Relaxed point defects in CdSiP2 (Pna21)

Each is one defect in a periodic cell, named by the atoms that it adds and removes. Nearby atoms may have rearranged, and its site needn't be the most stable one. Unless it was free, the lattice is the bulk crystal's, which may come from another functional.

One interstitial Cd atom (Cd17P32Si16, charge +2), loosely relaxed in r2SCAN:
65
Lattice="-6.6347 -7.9816 6.4405 6.6347 -7.9816 6.4405 -6.6347 7.9816 6.4405" pbc="T T T"
P 0.736 -2.851 2.573
P -2.602 -1.18 2.576
Si -0.438 -1.027 3.178
P -0.397 -0.811 5.447
P -3.698 -3.22 5.45
P -4.098 -6.965 5.722
P -4.084 1.235 5.726
P 2.596 -6.835 5.754
P -0.781 -5.149 5.788
Si -2.997 -5.162 6.34
Cd -2.861 -0.842 6.319
Si -6.217 -7.033 6.43
Si 0.442 -6.965 6.416
Si 3.804 -5.05 6.408
Cd 1.084 -2.656 6.409
Si -6.211 1.016 6.424
Si -2.855 2.996 6.403
Cd -6.064 -3.03 6.451
Cd -6.03 4.956 6.453
Cd -1.442 -3.1 7.434
P -2.928 3.131 8.647
P -6.271 -7.156 8.684
P 0.367 -7.154 8.662
P -3.029 -4.896 8.661
P 3.684 -4.866 8.652
P -6.291 0.845 8.675
P 0.719 -10.826 9.002
P -2.576 -9.162 8.968
P -5.952 -2.836 8.999
P 0.743 -2.828 9.048
P -9.232 -1.176 8.988
P -2.595 -1.223 8.993
Si -3.73 -10.987 9.586
Si 2.87 -10.991 9.626
Si -0.43 -8.998 9.632
Cd 2.724 -7.02 9.622
Si -7.087 -1 9.638
Cd -3.947 1.015 9.635
Cd -3.923 -7.118 9.697
Cd -0.608 -5.078 9.736
Cd -7.233 -4.994 9.656
Si -3.835 -3.036 9.678
Si -0.432 -0.985 9.7
Cd -7.232 3.028 9.66
P -3.411 -11.143 11.818
P -0.301 -8.822 11.882
P -10.313 -3.159 11.882
P -3.709 -3.17 11.915
P -0.417 -0.881 11.936
P -6.985 -0.822 11.884
P -0.683 -13.176 12.223
P -4.039 -6.845 12.232
P -7.345 -5.142 12.207
P -0.741 -5.143 12.254
Cd -2.626 -8.911 12.888
Si -6.2 -6.958 12.867
Si -2.899 -5.009 12.871
Cd -6.066 -3 12.894
Cd -9.323 -1.025 12.866
Cd -2.779 -0.999 12.903
P -6.31 -7.143 15.121
P -2.962 -4.857 15.123
Cd -3.93 -7.034 16.047
Si -3.701 -11.005 16.073
Cd -7.221 -4.966 16.115

One interstitial Si atom (Cd16P32Si17, charge +4), relaxed in r2SCAN:
65
Lattice="-6.6347 -7.9816 6.4405 6.6347 -7.9816 6.4405 -6.6347 7.9816 6.4405" pbc="T T T"
P -2.583 -1.198 2.523
P 0.765 -2.801 2.555
Si -0.423 -0.975 3.136
P -3.747 -3.167 5.433
P -0.458 -0.714 5.384
P -4.088 -6.938 5.691
P 2.584 -6.818 5.76
P -4.081 1.208 5.793
P -0.794 -4.978 6.014
Si -3.063 -5.084 6.297
Cd 0.986 -2.513 6.26
Cd -2.848 -0.906 6.274
Si -6.224 -6.99 6.362
Si 3.799 -5.033 6.405
Cd -6.1 -2.993 6.444
Si -2.868 2.997 6.39
Cd -6.018 5.064 6.436
Si 0.454 -6.921 6.468
Si -6.212 1.019 6.465
Si -1.16 -3.674 7.976
P -6.243 -7.118 8.618
P -2.989 -4.938 8.641
P 3.701 -4.946 8.647
P -2.267 -1.773 8.638
P -2.882 3.176 8.634
P 0.46 -7.23 8.685
P -6.413 0.856 8.706
P -2.551 -9.158 8.949
P 0.766 -2.795 8.906
P 0.713 -10.836 8.989
P -5.938 -2.823 8.993
P -9.25 -1.228 8.984
Si -3.703 -10.958 9.591
Si 2.852 -10.981 9.62
Si -0.423 -9.033 9.649
Cd -7.215 -4.986 9.639
Si -0.374 -0.951 9.61
Cd -7.256 3.157 9.647
Cd -3.926 -7.182 9.696
Cd 2.799 -7.076 9.702
Si -3.847 -3.1 9.696
Si -7.109 -1.016 9.677
Cd -4.221 1.396 9.716
Cd -0.602 -5.456 9.995
P -3.462 -11.13 11.831
P -0.447 -0.84 11.842
P -0.343 -8.79 11.895
P -10.337 -3.171 11.851
P -3.729 -3.157 11.917
P -7.033 -0.735 11.907
P -0.699 -13.132 12.204
P -4.041 -6.813 12.215
P -7.359 -5.074 12.181
P -0.725 -5.085 12.391
Si -6.214 -6.894 12.811
Cd -2.662 -8.9 12.894
Si -2.916 -4.989 12.899
Cd -6.1 -2.936 12.889
Cd -9.367 -1.03 12.854
Cd -2.783 -0.993 12.867
P -6.298 -7.108 15.063
P -2.99 -4.864 15.153
Si -3.673 -11.102 16.049
Cd -3.928 -7.07 16.022
Cd -7.192 -4.969 16.122

One interstitial Si atom (Cd16P32Si17, charge +3, atomic moments summing to 0.5 μB), loosely relaxed in r2SCAN:
65
Lattice="-6.6347 -7.9816 6.4405 6.6347 -7.9816 6.4405 -6.6347 7.9816 6.4405" pbc="T T T"
P 0.746 -2.829 2.572
P -2.575 -1.167 2.555
Si -0.414 -0.99 3.165
P -0.404 -0.78 5.428
P -3.672 -3.187 5.46
P -4.067 -6.942 5.717
P 2.607 -6.843 5.738
P -4.088 1.205 5.75
P -0.744 -5.094 5.905
Si -2.985 -5.119 6.313
Cd 0.881 -2.782 6.255
Cd -2.808 -0.865 6.327
Si -6.203 -6.997 6.395
Si 0.464 -6.973 6.433
Si 3.801 -5.047 6.391
Cd -6.056 -3.009 6.444
Si -6.218 1.01 6.443
Si -2.871 2.984 6.393
Cd -6.019 4.99 6.462
Si -1.473 -3.248 7.719
P 3.672 -4.895 8.633
P -2.952 -4.796 8.627
P -2.929 3.127 8.64
P 0.396 -7.188 8.672
P -6.23 -7.121 8.654
P -6.326 0.839 8.7
P -2.561 -1.293 8.945
P 0.744 -10.834 9.017
P -2.554 -9.179 8.954
P -5.976 -2.838 8.996
P 0.634 -2.846 8.951
Si -3.721 -10.991 9.594
Si 2.901 -10.976 9.625
Si -0.416 -9.019 9.644
Si -7.13 -1.013 9.648
Cd -3.973 1.019 9.621
Cd -3.889 -7.143 9.692
Cd 2.746 -7.042 9.65
Cd -7.252 -4.997 9.65
Si -3.881 -3.011 9.719
Si -0.422 -0.96 9.668
Cd -7.209 3.063 9.702
Cd -0.532 -5.168 9.815
P -3.487 -11.141 11.837
P -10.33 -3.172 11.845
P -0.33 -8.82 11.894
P -3.711 -3.152 11.942
P -0.392 -0.862 11.904
P -7.002 -0.811 11.89
P -0.682 -13.144 12.205
P -4.026 -6.816 12.217
P -7.355 -5.123 12.194
P -0.722 -5.122 12.296
Si -6.194 -6.935 12.843
Cd -2.671 -8.923 12.879
Si -2.885 -4.993 12.884
Cd -6.081 -2.993 12.906
Cd -9.341 -1.038 12.853
Cd -2.748 -0.986 12.892
P -6.291 -7.13 15.095
P -2.936 -4.854 15.142
P -2.645 -9.175 15.415
Si -3.738 -11.049 16.036
Cd -3.923 -7.028 16.04
Cd -7.218 -4.965 16.099

P in place of one Cd atom (Cd15P33Si16, charge +3), loosely relaxed in r2SCAN:
64
Lattice="-6.6347 -7.9816 6.4405 6.6347 -7.9816 6.4405 -6.6347 7.9816 6.4405" pbc="T T T"
P -2.595 -1.142 2.543
P 0.707 -2.819 2.598
Si -0.443 -0.978 3.206
P -3.657 -3.16 5.369
P -0.392 -0.711 5.461
P 2.606 -6.81 5.735
P -4.046 -6.855 5.786
P -0.735 -5.281 5.763
P -3.964 1.205 5.796
Si -6.214 -6.991 6.409
Si -2.899 -5.024 6.395
Si 3.759 -4.98 6.413
Cd -6.02 -3.03 6.357
Cd 0.563 -3.008 6.403
Si -6.168 1.033 6.383
Si -2.857 3.096 6.443
Si 0.507 -7.026 6.471
Cd -2.749 -0.998 6.457
Cd -6.054 4.982 6.487
P -6.29 -7.128 8.669
P 0.386 -7.119 8.693
P -2.97 -4.823 8.671
P 3.667 -4.844 8.671
P -6.29 0.811 8.66
P -2.972 3.186 8.681
P 0.725 -10.839 8.758
P -5.935 -2.866 8.921
P -2.633 -9.115 8.992
P 0.699 -2.836 8.964
P -9.23 -1.161 9.021
P -2.63 -1.162 9.034
Si 2.949 -10.984 9.545
Si -0.484 -8.948 9.547
Cd -3.934 -6.978 9.644
Cd -7.237 -4.957 9.608
Cd -0.609 -4.945 9.642
Si -3.822 -2.979 9.592
Si -7.07 -1.077 9.591
Si -0.458 -1.026 9.627
Cd -3.929 0.994 9.616
Si -3.768 -10.941 9.66
Cd 2.744 -7.002 9.691
Cd -7.192 2.997 9.659
P -0.287 -8.826 11.807
P -3.693 -11.108 11.911
P -10.355 -3.122 11.873
P -0.384 -0.867 11.887
P -3.865 -3.133 11.979
P -6.92 -1.049 11.963
P -0.716 -13.13 12.195
P -3.975 -6.854 12.21
P -0.739 -5.104 12.201
P -7.209 -4.953 12.241
Cd -2.629 -8.99 12.883
Si -6.088 -6.936 12.903
Si -2.884 -5.039 12.907
P -5.965 -3.001 12.852
Cd -9.4 -1.009 12.895
Cd -2.728 -0.908 12.887
P -6.275 -7.145 15.129
P -2.935 -4.885 15.131
Si -3.779 -10.976 16.051
Cd -3.925 -7.027 16.126
Cd -7.272 -5.017 16.09

Cd in place of one P atom (Cd17P31Si16, charge -1), relaxed in r2SCAN:
64
Lattice="-6.6347 -7.9816 6.4405 6.6347 -7.9816 6.4405 -6.6347 7.9816 6.4405" pbc="T T T"
P 0.68 -2.89 2.597
P -2.668 -1.242 2.605
Si -0.57 -1.164 3.385
P -3.705 -3.163 5.441
P -0.427 -0.956 5.607
P -4 -6.816 5.699
P -4.053 1.184 5.75
P 2.635 -6.84 5.812
P -0.715 -5.174 5.753
Si -6.207 -6.907 6.182
Si 0.461 -6.977 6.416
Si -2.874 -5.001 6.379
Si 3.814 -4.997 6.403
Cd -6.07 -3.037 6.411
Cd -2.82 -0.974 6.45
Si -6.205 1.031 6.405
Si -2.88 2.987 6.422
Cd 0.616 -3.099 6.468
Cd -6.024 5.045 6.458
Cd -6.464 -7.207 8.567
P -2.853 -4.74 8.633
P 0.38 -7.149 8.671
P 3.925 -4.886 8.687
P -6.269 0.868 8.662
P -3.049 3.177 8.66
P -5.849 -2.728 8.95
P 0.597 -10.808 8.968
P 0.809 -2.935 8.984
P -9.191 -1.206 8.984
P -2.579 -1.123 8.985
P -2.74 -9.006 9.05
Si 2.74 -10.996 9.637
Si -3.808 -10.932 9.646
Si -0.535 -8.952 9.617
Cd 2.773 -7.003 9.62
Si -3.71 -2.934 9.608
Si -0.4 -1.095 9.558
Si -7.056 -0.969 9.632
Cd -7.277 2.989 9.646
Cd -0.555 -5.001 9.693
Cd -3.91 0.995 9.697
Cd -4.082 -6.659 9.759
Cd -6.875 -4.862 9.811
P -0.338 -0.831 11.766
P -3.68 -11.136 11.904
P -0.339 -8.805 11.871
P -10.276 -3.152 11.895
P -3.662 -3.149 11.875
P -7.002 -0.829 11.89
P -0.741 -13.064 12.023
P -0.725 -5.113 12.243
P -4.014 -6.851 12.281
P -7.345 -5.176 12.292
Cd -2.683 -8.991 12.867
Si -6.194 -7.038 12.864
Si -2.893 -4.996 12.871
Cd -6.02 -2.995 12.855
Cd -9.372 -0.955 12.916
Cd -2.629 -1.006 12.918
P -6.252 -7.19 15.105
P -3.019 -4.827 15.117
Cd -7.308 -5.001 15.939
Cd -3.874 -7.049 16.044
Si -3.655 -11.045 16.074

Cd in place of one P atom (Cd17P31Si16, charge -3), loosely relaxed in r2SCAN:
64
Lattice="-6.6347 -7.9816 6.4405 6.6347 -7.9816 6.4405 -6.6347 7.9816 6.4405" pbc="T T T"
P 0.705 -2.863 2.598
P -2.639 -1.322 2.634
Si -0.495 -1.085 3.349
P -3.724 -3.195 5.444
P -0.41 -0.931 5.587
P -3.946 -6.837 5.681
P -4.064 1.173 5.743
P 2.623 -6.865 5.808
P -0.713 -5.14 5.774
Si -6.144 -6.918 6.201
Si 0.451 -6.974 6.41
Si -2.871 -5.011 6.404
Cd -6.094 -3.042 6.419
Cd -2.811 -0.994 6.424
Si -6.223 1.032 6.396
Si -2.904 2.997 6.413
Cd -6.04 5.057 6.446
Si 3.922 -5.114 6.471
Cd 0.665 -3.066 6.487
Cd -7.059 -7.025 8.445
P -6.375 0.89 8.646
P 0.376 -7.153 8.671
P 3.975 -4.98 8.731
P -2.944 -4.818 8.672
P -3.097 3.135 8.657
P 0.601 -10.815 8.956
P 0.741 -2.866 9.01
P -5.858 -2.705 8.953
P -2.666 -1.086 8.973
P -2.733 -9.039 9.091
Si -0.484 -1.062 9.543
Si 2.734 -11.059 9.633
Si -0.54 -8.97 9.614
Cd 2.799 -7.084 9.607
Cd -4.563 -6.643 9.61
Si -3.724 -2.943 9.6
Si -7.108 -0.965 9.613
Si -3.783 -10.961 9.676
Cd -0.593 -4.982 9.65
Cd -4.026 0.98 9.696
Cd -7.294 3.049 9.659
Cd -6.938 -4.783 9.874
P -0.338 -0.812 11.749
P -3.63 -11.223 11.935
P -0.365 -8.807 11.874
P -10.304 -3.138 11.888
P -3.62 -3.117 11.871
P -7.03 -0.822 11.876
P -0.684 -13.086 11.976
P -4.051 -6.843 12.169
P -0.735 -5.115 12.219
P -7.355 -5.143 12.344
Cd -2.745 -8.984 12.836
Si -2.913 -5.012 12.828
Cd -5.98 -2.954 12.838
Si -6.191 -7.017 12.868
Cd -9.381 -0.988 12.969
Cd -2.587 -0.926 12.979
P -6.258 -7.179 15.104
P -3.026 -4.865 15.083
P -2.605 -9.207 15.404
Cd -7.341 -4.994 15.9
Si -3.74 -11.059 16.048
Cd -3.861 -7.08 16.034

Cd in place of one P atom (Cd17P31Si16, charge -2, atomic moments summing to 0.4 μB), loosely relaxed in r2SCAN:
64
Lattice="-6.6347 -7.9816 6.4405 6.6347 -7.9816 6.4405 -6.6347 7.9816 6.4405" pbc="T T T"
P 0.691 -2.897 2.601
P -2.643 -1.26 2.619
Si -0.53 -1.142 3.369
P -3.701 -3.175 5.445
P -0.416 -0.943 5.596
P -3.985 -6.81 5.678
P -4.046 1.181 5.749
P 2.637 -6.837 5.816
P -0.703 -5.164 5.772
Si -6.184 -6.909 6.202
Si 0.464 -6.983 6.423
Si -2.867 -5.006 6.395
Si 3.843 -5.011 6.428
Cd -6.068 -3.042 6.424
Cd -2.809 -0.981 6.445
Si -6.201 1.033 6.401
Si -2.879 2.995 6.416
Cd 0.634 -3.079 6.481
Cd -6.024 5.059 6.456
Cd -6.545 -7.16 8.561
P 0.391 -7.159 8.679
P 3.915 -4.884 8.709
P -2.878 -4.769 8.656
P -6.302 0.869 8.654
P -3.058 3.164 8.657
P 0.628 -10.832 8.968
P 0.781 -2.89 8.998
P -5.854 -2.735 8.963
P -9.199 -1.211 8.979
P -2.625 -1.107 8.987
P -2.703 -9.032 9.061
Si 2.761 -11.017 9.637
Si -3.793 -10.94 9.649
Si -0.509 -8.982 9.616
Cd 2.803 -7.019 9.615
Si -3.718 -2.941 9.61
Si -0.443 -1.073 9.553
Si -7.062 -0.975 9.629
Cd -4.159 -6.73 9.706
Cd -0.557 -4.992 9.673
Cd -3.951 0.998 9.701
Cd -7.265 2.995 9.665
Cd -6.932 -4.863 9.796
P -0.337 -0.816 11.761
P -3.664 -11.153 11.91
P -0.333 -8.809 11.873
P -10.282 -3.142 11.889
P -3.643 -3.134 11.879
P -7.008 -0.831 11.89
P -0.722 -13.071 12.017
P -0.718 -5.112 12.234
P -4.013 -6.841 12.253
P -7.346 -5.163 12.295
Cd -2.691 -8.984 12.858
Si -6.187 -7.024 12.861
Si -2.887 -4.997 12.861
Cd -6.005 -2.992 12.85
Cd -2.61 -0.979 12.94
Cd -9.382 -0.95 12.932
P -6.255 -7.18 15.102
P -2.993 -4.831 15.106
Cd -7.316 -5 15.936
Cd -3.864 -7.049 16.027
Si -3.696 -11.037 16.062

Cd in place of one Si atom (Cd17P32Si15, charge -2), relaxed in r2SCAN:
64
Lattice="-6.6347 -7.9816 6.4405 6.6347 -7.9816 6.4405 -6.6347 7.9816 6.4405" pbc="T T T"
P 0.725 -2.868 2.531
Si -0.502 -1.094 3.183
P -0.434 -1.009 5.347
P -3.693 -3.174 5.435
P 2.579 -6.795 5.743
P -4.03 -6.833 5.818
P -0.726 -5.158 5.773
P -3.996 1.206 5.792
Si 0.435 -6.967 6.397
Si -2.881 -4.997 6.41
Si 3.744 -4.985 6.421
Cd -6.027 -3.033 6.44
Cd 0.589 -3.014 6.413
Cd -2.696 -0.979 6.42
Si -6.148 1.024 6.386
Si -2.894 3.109 6.369
Si -6.203 -6.991 6.462
Cd -6.061 5.008 6.457
P -6.288 0.838 8.645
P -2.966 3.168 8.647
P -6.296 -7.185 8.71
P 0.353 -7.15 8.654
P -2.96 -4.815 8.659
P 3.613 -4.827 8.665
P 0.7 -10.845 8.995
P -2.593 -9.156 8.98
P 3.979 -9.163 8.954
P -5.913 -2.842 8.989
P 0.688 -2.79 8.988
P -9.221 -1.166 8.985
P -2.597 -1.156 9.004
Si -3.763 -10.975 9.635
Si 2.862 -10.999 9.614
Si -0.436 -9.004 9.618
Cd -7.287 -4.978 9.635
Cd -0.582 -4.953 9.638
Si -3.76 -2.976 9.634
Si -7.069 -1.013 9.617
Cd -3.913 0.988 9.611
Cd -3.895 -6.996 9.661
Cd 2.715 -7.016 9.681
Si -0.458 -0.975 9.747
Cd -7.243 3.007 9.653
P -3.657 -11.116 11.897
P -0.253 -8.826 11.86
P -3.679 -3.187 11.881
P -10.409 -3.059 11.87
P -6.963 -0.83 11.871
P -0.447 -0.85 11.988
P -7.473 -4.951 12.134
P -3.778 -6.84 12.165
P -0.615 -5.107 12.201
P -0.734 -13.132 12.27
Si -2.774 -5.026 12.802
Cd -2.616 -8.957 12.862
Cd -6.169 -6.935 12.873
Cd -6.058 -3.014 12.874
Cd -9.321 -0.982 12.864
Cd -2.828 -0.986 12.864
P -2.954 -4.851 15.079
P -6.273 -7.145 15.351
Si -3.8 -10.946 16.064
Cd -3.903 -7.014 16.134
Cd -7.263 -4.992 16.152

Cd in place of one Si atom (Cd17P32Si15, charge -1, atomic moments summing to 0.5 μB), relaxed in r2SCAN:
64
Lattice="-6.6347 -7.9816 6.4405 6.6347 -7.9816 6.4405 -6.6347 7.9816 6.4405" pbc="T T T"
P 0.727 -2.879 2.521
Si -0.489 -1.095 3.161
P -0.421 -1.026 5.335
P -3.685 -3.163 5.437
P 2.586 -6.8 5.747
P -4.037 -6.829 5.808
P -0.732 -5.166 5.768
P -3.999 1.175 5.787
Si 0.437 -6.972 6.403
Si -2.887 -4.997 6.41
Si 3.741 -4.982 6.42
Cd -6.027 -3.017 6.438
Cd 0.577 -3.044 6.433
Cd -2.695 -0.988 6.439
Si -6.156 1.012 6.399
Si -2.898 3.06 6.399
Cd -6.051 4.992 6.447
Si -6.205 -6.982 6.453
P -6.291 -7.182 8.701
P 0.353 -7.145 8.658
P -2.961 -4.813 8.657
P 3.622 -4.834 8.666
P -6.288 0.837 8.653
P -2.958 3.159 8.666
P 0.7 -10.835 9.001
P -2.597 -9.158 8.982
P 3.989 -9.155 8.957
P -5.914 -2.837 8.986
P 0.695 -2.793 8.999
P -9.233 -1.16 8.995
P -2.596 -1.15 9.008
Si -3.766 -10.976 9.636
Si 2.864 -10.984 9.617
Si -0.441 -8.994 9.62
Cd -3.894 -6.995 9.626
Cd -7.275 -4.979 9.619
Cd -0.587 -4.953 9.628
Si -3.76 -2.973 9.629
Si -7.075 -1.012 9.619
Cd -3.918 0.985 9.623
Cd 2.713 -7.016 9.675
Si -0.456 -0.977 9.745
Cd -7.242 3.003 9.654
P -3.674 -11.113 11.899
P -0.296 -8.823 11.871
P -3.677 -3.167 11.881
P -10.369 -3.096 11.875
P -6.978 -0.827 11.875
P -0.42 -0.855 11.984
P -3.769 -6.815 12.133
P -7.459 -4.923 12.129
P -0.619 -5.121 12.19
P -0.733 -13.121 12.27
Si -2.782 -4.991 12.819
Cd -2.648 -8.97 12.881
Cd -6.181 -6.968 12.86
Cd -6.042 -2.983 12.888
Cd -9.338 -0.976 12.865
Cd -2.802 -0.978 12.866
P -2.955 -4.839 15.085
P -6.292 -7.139 15.33
Si -3.789 -10.956 16.062
Cd -3.912 -6.999 16.124
Cd -7.25 -4.977 16.16

Si in place of one Cd atom (Cd15P32Si17, charge +2), relaxed in r2SCAN:
64
Lattice="-6.6347 -7.9816 6.4405 6.6347 -7.9816 6.4405 -6.6347 7.9816 6.4405" pbc="T T T"
P -2.599 -1.149 2.541
P 0.704 -2.822 2.586
Si -0.447 -0.984 3.206
P -3.665 -3.158 5.386
P -0.385 -0.746 5.462
P 2.607 -6.822 5.749
P -4.038 -6.847 5.784
P -0.727 -5.243 5.765
P -3.972 1.205 5.793
Si -6.206 -6.988 6.406
Si 0.487 -7.029 6.45
Si -2.89 -5.014 6.398
Si 3.761 -4.989 6.413
Cd -6.022 -3.026 6.38
Cd 0.571 -3.006 6.407
Cd -2.742 -0.994 6.448
Si -6.168 1.023 6.39
Si -2.846 3.082 6.438
Cd -6.052 4.983 6.471
P -6.292 -7.131 8.667
P 0.376 -7.126 8.682
P -2.973 -4.82 8.672
P 3.669 -4.841 8.672
P -6.286 0.812 8.665
P -2.969 3.177 8.682
P 0.729 -10.822 8.775
P -5.936 -2.859 8.941
P -2.624 -9.124 8.992
P 0.707 -2.829 8.97
P -9.231 -1.16 9.012
P -2.623 -1.167 9.021
Si 2.918 -10.982 9.559
Si -0.468 -8.966 9.56
Cd -3.932 -6.985 9.643
Cd -7.237 -4.962 9.632
Cd -0.606 -4.949 9.638
Si -3.815 -2.979 9.616
Si -7.074 -1.065 9.616
Si -0.453 -1.014 9.622
Cd -3.922 0.986 9.628
Si -3.771 -10.948 9.654
Cd 2.736 -7.003 9.682
Cd -7.205 2.997 9.657
P -0.298 -8.828 11.823
P -3.685 -11.118 11.906
P -10.344 -3.124 11.879
P -0.382 -0.857 11.881
P -3.86 -3.159 11.967
P -6.916 -1.032 11.957
P -0.714 -13.13 12.195
P -3.988 -6.847 12.211
P -0.726 -5.117 12.2
P -7.221 -4.949 12.251
Cd -2.647 -8.985 12.88
Si -6.118 -6.927 12.878
Si -2.875 -5.03 12.888
Si -5.991 -3 12.854
Cd -9.375 -0.999 12.886
Cd -2.731 -0.952 12.874
P -6.282 -7.132 15.115
P -2.943 -4.873 15.121
Si -3.774 -10.973 16.058
Cd -3.928 -7.022 16.116
Cd -7.25 -4.982 16.086

P in place of one Si atom (Cd40P81Si39, charge +1), relaxed in r2SCAN:
160
Lattice="0 15.9633 0 6.6347 7.9816 -12.8809 -13.2694 7.9816 -6.4405" pbc="T T T"
P -6.268 16.819 -17.098
P -2.951 19.112 -17.089
P -6.271 24.783 -17.088
P -2.956 27.098 -17.094
P -2.609 14.804 -16.774
P -5.927 21.121 -16.773
P -2.61 22.782 -16.788
P -5.935 29.104 -16.752
Si -3.767 12.982 -16.134
Si -7.077 14.981 -16.143
Si -0.448 14.961 -16.131
Cd -3.905 16.935 -16.139
Cd -7.216 18.991 -16.137
Cd -0.58 18.983 -16.123
Si -3.766 20.961 -16.138
Si -7.093 22.941 -16.13
Si -0.451 22.941 -16.14
Cd -3.905 24.919 -16.115
Cd -7.229 26.952 -16.115
Cd -0.587 26.96 -16.113
P -3.684 12.799 -13.876
P 2.946 12.81 -13.869
P -0.385 15.116 -13.865
P -3.685 20.796 -13.875
P 2.935 20.788 -13.867
P -7.009 23.105 -13.868
P -0.368 23.099 -13.878
P -6.999 15.154 -13.834
P -0.707 10.806 -13.561
P -4.076 17.105 -13.553
P 2.594 17.122 -13.558
P -7.318 18.761 -13.555
P -0.746 18.767 -13.571
P -4.023 25.101 -13.562
P 2.606 25.1 -13.556
P -7.346 26.769 -13.561
Si -2.862 10.956 -12.909
Si 3.764 10.961 -12.917
Cd -6.032 12.922 -12.884
Cd 0.584 12.944 -12.889
Cd -2.732 14.947 -12.878
Cd -9.399 14.979 -12.877
Cd 3.896 14.985 -12.894
P -6.192 16.964 -12.914
Si 0.436 16.962 -12.908
Si -9.512 18.906 -12.89
Si 3.759 18.943 -12.912
Si -2.892 18.958 -12.896
Cd 0.565 20.917 -12.897
Cd -6.029 20.955 -12.882
Cd -9.368 22.979 -12.883
Cd -2.725 22.972 -12.888
Cd 3.898 22.963 -12.891
Si -6.179 24.95 -12.908
Si 0.446 24.945 -12.912
Si -9.503 26.924 -12.906
P 0.356 8.819 -10.65
P 3.686 11.128 -10.652
P -6.261 16.826 -10.686
P 3.682 19.112 -10.652
P -9.587 11.128 -10.647
P -2.954 11.128 -10.649
P 0.365 16.804 -10.649
P -9.595 19.101 -10.64
P -2.951 19.114 -10.644
P -6.268 24.783 -10.648
P 4.031 6.828 -10.322
P -5.925 13.121 -10.342
P 0.714 13.127 -10.333
P -9.253 14.801 -10.336
P -2.603 14.796 -10.333
P 4.021 14.801 -10.34
P -5.923 21.126 -10.337
P 0.712 21.115 -10.342
P -9.251 22.781 -10.336
P -2.612 22.782 -10.338
Cd -3.906 8.956 -9.664
Cd 2.717 8.961 -9.683
Cd -7.23 10.983 -9.663
Cd -0.589 10.992 -9.67
Si -10.407 12.971 -9.689
Si -3.763 12.974 -9.688
Si 2.876 12.974 -9.691
Si -7.09 14.941 -9.727
Si -0.438 14.955 -9.688
Cd -10.559 16.932 -9.655
Cd -3.876 16.936 -9.668
Cd 2.729 16.939 -9.672
Cd -7.231 19.012 -9.673
Cd -0.574 18.979 -9.668
Si -10.407 20.962 -9.684
Si -3.766 20.963 -9.684
Si 2.872 20.958 -9.694
Si -7.094 22.943 -9.688
Si -0.452 22.934 -9.689
Cd -10.545 24.918 -9.671
P -6.992 15.128 -7.465
P 2.969 4.83 -7.434
P -0.367 7.127 -7.428
P -10.32 12.81 -7.429
P -3.677 12.814 -7.431
P 3.02 12.791 -7.43
P -0.345 15.106 -7.427
P -10.322 20.791 -7.423
P -3.685 20.795 -7.427
P -6.999 23.104 -7.428
P -10.661 9.139 -7.117
P -4.021 9.143 -7.114
P 2.597 9.126 -7.124
P -7.343 10.811 -7.113
P -0.701 10.809 -7.116
P -10.664 17.121 -7.11
P -4.026 17.121 -7.122
P 2.607 17.125 -7.12
P -7.34 18.792 -7.127
P -0.705 18.789 -7.117
Si -12.823 8.989 -6.486
Si -6.181 8.989 -6.47
Si 0.436 8.976 -6.467
Si -9.504 10.963 -6.473
Si -2.863 10.966 -6.468
Cd 0.626 12.934 -6.454
Cd -6.044 12.951 -6.459
Cd -9.36 14.984 -6.463
Cd -2.717 14.983 -6.451
Si -12.826 16.966 -6.468
Si -6.186 16.968 -6.482
Si 0.45 16.966 -6.468
Si -9.503 18.944 -6.473
Si -2.865 18.949 -6.473
Cd -9.365 22.966 -6.452
Cd 0.598 4.961 -6.45
Cd -2.733 7.004 -6.446
Cd -12.685 12.949 -6.449
Cd -12.689 20.927 -6.439
Cd -6.049 20.933 -6.446
P -6.27 8.824 -4.209
P 0.357 8.821 -4.206
P -2.953 11.131 -4.207
P -6.271 16.807 -4.22
P 0.363 16.804 -4.207
P -2.956 19.113 -4.213
P -5.929 5.154 -3.895
P 0.707 5.151 -3.898
P -2.612 6.82 -3.895
P -5.927 13.138 -3.904
P 0.71 13.132 -3.9
P -2.612 14.802 -3.897
Si -3.769 4.997 -3.25
Si -3.768 12.979 -3.251
Si -0.452 14.955 -3.252
Cd -0.59 3.016 -3.236
Si -0.454 6.972 -3.247
Cd -3.906 8.957 -3.229
Cd -0.589 10.998 -3.226
Cd -3.906 16.94 -3.23
P -0.371 7.137 -0.985
P -0.369 15.116 -0.988
P -0.71 2.831 -0.681
P -0.713 10.809 -0.672
